Relaxed structures: Im-3m Mo(100) on Ia-3 Lu2O3(100)

10 cells of Mo(100) on 1 of Lu2O3(100), with [013] along [001]; the film is strained by +2.8% and +2.8% in the plane and −1.7% along its normal. The learned potential PET-MAD placed the film on the substrate, for up to three pairs of terminations. DFT then relaxed up to 6 Å on each side of the interface, with the rest of the substrate held and the rest of the film rigid, and the same atoms of each slab alone.

The strained slab of Im-3m Mo(100) alone (Mo80), relaxed in r2SCAN+rVV10:
80
Lattice="10.2395 0 0 0 10.2395 0 0 0 24" pbc="T T F"
Mo 1.868 0.051 6.76
Mo 5.352 0.875 6.759
Mo 8.007 2.098 6.759
Mo 1.252 2.926 6.759
Mo 3.915 4.149 6.76
Mo 7.396 4.971 6.759
Mo 10.058 6.194 6.759
Mo 3.304 7.021 6.759
Mo 5.959 8.245 6.759
Mo 9.442 9.068 6.76
Mo 0.01 0.98 8.111
Mo 3.107 1.998 8.111
Mo 6.153 3.029 8.112
Mo 9.254 4.046 8.111
Mo 2.056 5.075 8.111
Mo 5.157 6.092 8.111
Mo 8.202 7.123 8.112
Mo 1.06 8.141 8.111
Mo 4.104 9.172 8.112
Mo 7.206 10.189 8.111
Mo 5.146 0.976 9.719
Mo 8.212 2.001 9.72
Mo 1.05 3.024 9.721
Mo 4.116 4.049 9.72
Mo 7.195 5.072 9.72
Mo 0.02 6.097 9.72
Mo 3.098 7.12 9.72
Mo 6.164 8.144 9.719
Mo 9.243 9.168 9.72
Mo 2.068 10.193 9.72
Mo 0.029 0.975 11.208
Mo 3.089 2.001 11.208
Mo 6.173 3.022 11.208
Mo 9.233 4.049 11.208
Mo 2.076 5.07 11.208
Mo 5.137 6.097 11.208
Mo 8.22 7.118 11.208
Mo 1.041 8.145 11.208
Mo 4.124 9.166 11.208
Mo 7.185 10.193 11.208
Mo 5.142 0.976 12.788
Mo 8.214 2 12.788
Mo 1.046 3.024 12.788
Mo 4.118 4.048 12.788
Mo 7.19 5.072 12.788
Mo 0.022 6.096 12.788
Mo 3.094 7.12 12.788
Mo 6.166 8.144 12.788
Mo 9.238 9.168 12.788
Mo 2.07 10.192 12.788
Mo 0.025 0.98 14.289
Mo 3.097 2.004 14.289
Mo 6.169 3.028 14.289
Mo 9.241 4.052 14.289
Mo 2.073 5.076 14.289
Mo 5.145 6.1 14.289
Mo 8.217 7.124 14.289
Mo 1.049 8.148 14.289
Mo 4.121 9.171 14.289
Mo 7.193 10.195 14.289
Mo 5.145 0.979 15.923
Mo 8.217 2.003 15.923
Mo 1.049 3.027 15.923
Mo 4.121 4.051 15.923
Mo 7.193 5.075 15.923
Mo 0.025 6.099 15.923
Mo 3.097 7.123 15.923
Mo 6.169 8.147 15.923
Mo 9.241 9.171 15.923
Mo 2.073 10.195 15.923
Mo 0.029 0.982 17.206
Mo 3.1 2.006 17.206
Mo 6.172 3.03 17.206
Mo 9.244 4.053 17.206
Mo 2.076 5.077 17.206
Mo 5.148 6.101 17.206
Mo 8.22 7.125 17.206
Mo 1.052 8.149 17.206
Mo 4.124 9.173 17.206
Mo 7.196 10.197 17.206

The interface (Lu64Mo80O96), relaxed in r2SCAN+rVV10:
240
Lattice="10.2395 0 0 0 10.2395 0 0 0 48" pbc="T T F"
O 6.517 3.846 6.648
O 8.832 6.405 6.646
Lu 7.676 5.127 7.788
Lu 5.659 2.553 7.881
Lu 9.704 7.688 7.884
Lu 2.559 0.004 8.274
O 3.798 1.747 8.669
O 1.325 8.504 8.669
O 9.054 3.707 8.941
O 6.299 6.54 8.939
O 6.686 1.093 8.958
O 8.674 9.147 8.956
O 1.27 1.055 9.448
O 3.849 9.192 9.449
O 6.228 3.75 9.487
O 9.127 6.491 9.485
Lu 7.818 2.479 10.181
Lu 7.538 7.766 10.179
Lu 5.226 0.359 10.29
Lu 10.132 9.886 10.29
Lu 2.593 2.447 10.375
Lu 9.99 4.841 10.406
Lu 5.369 5.402 10.406
Lu 2.527 7.798 10.375
O 3.978 3.891 11.326
O 1.143 6.353 11.325
O 9.189 1.201 11.372
O 6.17 9.043 11.372
O 1.203 3.571 11.622
O 3.92 6.671 11.621
O 3.575 1.12 11.655
O 8.62 3.979 11.736
O 6.742 6.266 11.735
O 1.545 9.122 11.655
O 6.389 1.565 11.802
O 8.974 8.679 11.801
Lu 2.561 5.123 12.513
Lu 7.679 0.001 12.584
Lu 4.814 2.562 12.893
Lu 9.9 2.554 12.901
Lu 0.304 7.681 12.893
Lu 5.458 7.688 12.9
Lu 2.559 0 13.248
Lu 7.678 5.121 13.288
O 1.23 1.562 14.036
O 6.349 3.558 14.036
O 9.01 6.682 14.036
O 3.89 8.678 14.036
O 8.678 1.11 14.156
O 3.558 4.01 14.156
O 1.562 6.229 14.156
O 6.682 9.13 14.156
O 4.01 1.23 14.488
O 9.13 3.89 14.488
O 6.229 6.349 14.488
O 1.11 9.01 14.488
Lu 0 0.339 15.486
Lu 2.56 2.56 15.486
Lu 7.68 2.56 15.486
Lu 5.12 4.78 15.486
Lu 0 5.459 15.486
Lu 2.56 7.68 15.486
Lu 7.68 7.68 15.486
Lu 5.12 9.9 15.486
O 6.229 1.23 16.484
O 1.11 3.89 16.484
O 4.01 6.349 16.484
O 9.13 9.01 16.484
O 1.562 1.11 16.816
O 6.682 4.01 16.816
O 8.678 6.229 16.816
O 3.558 9.13 16.816
O 9.01 1.562 16.936
O 3.89 3.558 16.936
O 1.23 6.682 16.936
O 6.349 8.678 16.936
Lu 7.68 0 17.706
Lu 2.56 5.12 17.706
Lu 0.339 2.56 18.046
Lu 5.459 2.56 18.046
Lu 4.78 7.68 18.046
Lu 9.9 7.68 18.046
Lu 2.56 0 18.385
Lu 7.68 5.12 18.385
O 3.89 1.562 19.155
O 9.01 3.558 19.155
O 6.349 6.682 19.155
O 1.23 8.678 19.155
O 6.682 1.11 19.276
O 1.562 4.01 19.276
O 3.558 6.229 19.276
O 8.678 9.13 19.276
O 1.11 1.23 19.608
O 6.229 3.89 19.608
O 9.13 6.349 19.608
O 4.01 9.01 19.608
Lu 5.12 0.339 20.606
Lu 2.56 2.56 20.606
Lu 7.68 2.56 20.606
Lu 0 4.78 20.606
Lu 5.12 5.459 20.606
Lu 2.56 7.68 20.606
Lu 7.68 7.68 20.606
Lu 0 9.9 20.606
O 9.13 1.23 21.604
O 4.01 3.89 21.604
O 1.11 6.349 21.604
O 6.229 9.01 21.604
O 3.558 1.11 21.936
O 8.678 4.01 21.936
O 6.682 6.229 21.936
O 1.562 9.13 21.936
O 6.349 1.562 22.056
O 1.23 3.558 22.056
O 3.89 6.682 22.056
O 9.01 8.678 22.056
Lu 7.68 0 22.809
Lu 2.56 5.12 22.777
Lu 4.782 2.554 23.171
Lu 9.925 2.554 23.171
Lu 0.337 7.685 23.171
Lu 5.434 7.685 23.171
Lu 2.56 0 23.504
Lu 7.679 5.119 23.566
O 1.245 1.557 24.27
O 3.526 4.005 24.331
O 1.594 6.235 24.33
O 3.874 8.682 24.269
O 8.693 1.104 24.379
O 6.334 3.576 24.445
O 9.024 6.662 24.442
O 6.666 9.134 24.378
O 4.042 1.224 24.69
O 9.118 3.877 24.732
O 6.239 6.362 24.732
O 1.078 9.015 24.69
Lu 4.93 4.827 25.645
Lu 0.189 5.411 25.642
Lu 7.739 2.405 25.687
Lu 7.62 7.833 25.686
Lu 0.043 0.31 25.767
Lu 2.645 2.481 25.801
Lu 2.475 7.758 25.8
Lu 5.077 9.928 25.766
O 6.431 1.079 26.632
O 8.927 9.16 26.631
O 1.127 3.82 26.715
O 3.992 6.42 26.718
O 1.558 1.108 27.033
O 3.915 3.671 27.035
O 1.201 6.57 27.031
O 3.562 9.131 27.032
O 9.046 1.641 27.214
O 6.312 8.597 27.21
Lu 2.557 5.122 27.86
Lu 7.679 10.238 27.902
Lu 0.525 2.387 28.205
Lu 4.595 7.854 28.205
O 1.916 3.69 29.371
O 3.174 6.571 29.365
Mo 6.503 2.002 30.845
Mo 3.316 3.147 30.781
Mo 1.785 7.13 30.774
Mo 2.519 10.238 30.838
Mo 9.633 1.022 30.895
Mo 0.522 4.126 30.873
Mo 7.675 5.131 30.872
Mo 4.557 6.13 30.877
Mo 8.772 8.27 30.85
Mo 5.707 9.261 30.89
Mo 7.661 0.017 32.198
Mo 4.564 1.034 32.162
Mo 1.503 2.01 32.214
Mo 8.662 3.093 32.166
Mo 5.606 4.083 32.16
Mo 9.716 6.184 32.154
Mo 6.657 7.175 32.164
Mo 3.578 8.258 32.213
Mo 0.507 9.234 32.164
Mo 2.542 5.134 32.277
Mo 2.539 0.013 33.819
Mo 9.696 1.028 33.825
Mo 6.632 2.063 33.807
Mo 3.572 3.07 33.803
Mo 0.466 4.102 33.813
Mo 7.659 5.134 33.803
Mo 4.615 6.167 33.813
Mo 1.505 7.196 33.801
Mo 8.686 8.205 33.808
Mo 5.623 9.24 33.823
Mo 7.658 0.014 35.285
Mo 4.588 1.043 35.28
Mo 1.512 2.065 35.291
Mo 8.678 3.089 35.28
Mo 5.614 4.106 35.278
Mo 2.54 5.135 35.3
Mo 9.704 6.162 35.276
Mo 6.641 7.179 35.279
Mo 3.566 8.203 35.291
Mo 0.49 9.224 35.28
Mo 2.539 0.014 36.871
Mo 9.706 1.038 36.871
Mo 6.635 2.062 36.871
Mo 3.563 3.086 36.871
Mo 0.491 4.11 36.871
Mo 7.659 5.134 36.871
Mo 4.587 6.158 36.871
Mo 1.515 7.182 36.871
Mo 8.682 8.206 36.871
Mo 5.611 9.23 36.871
Mo 7.661 0.011 38.373
Mo 4.59 1.034 38.373
Mo 1.518 2.058 38.373
Mo 8.685 3.082 38.373
Mo 5.613 4.106 38.373
Mo 2.542 5.13 38.373
Mo 9.709 6.154 38.373
Mo 6.637 7.178 38.373
Mo 3.566 8.202 38.373
Mo 0.494 9.226 38.373
Mo 2.542 0.011 40.006
Mo 9.709 1.035 40.006
Mo 6.638 2.059 40.006
Mo 3.566 3.083 40.006
Mo 0.494 4.107 40.006
Mo 7.661 5.131 40.006
Mo 4.59 6.155 40.006
Mo 1.518 7.179 40.006
Mo 8.685 8.203 40.006
Mo 5.614 9.227 40.006
Mo 7.665 0.009 41.29
Mo 4.593 1.033 41.29
Mo 1.521 2.057 41.29
Mo 8.689 3.081 41.29
Mo 5.617 4.105 41.29
Mo 2.545 5.129 41.29
Mo 9.713 6.152 41.29
Mo 6.641 7.176 41.29
Mo 3.569 8.2 41.29
Mo 0.497 9.224 41.29
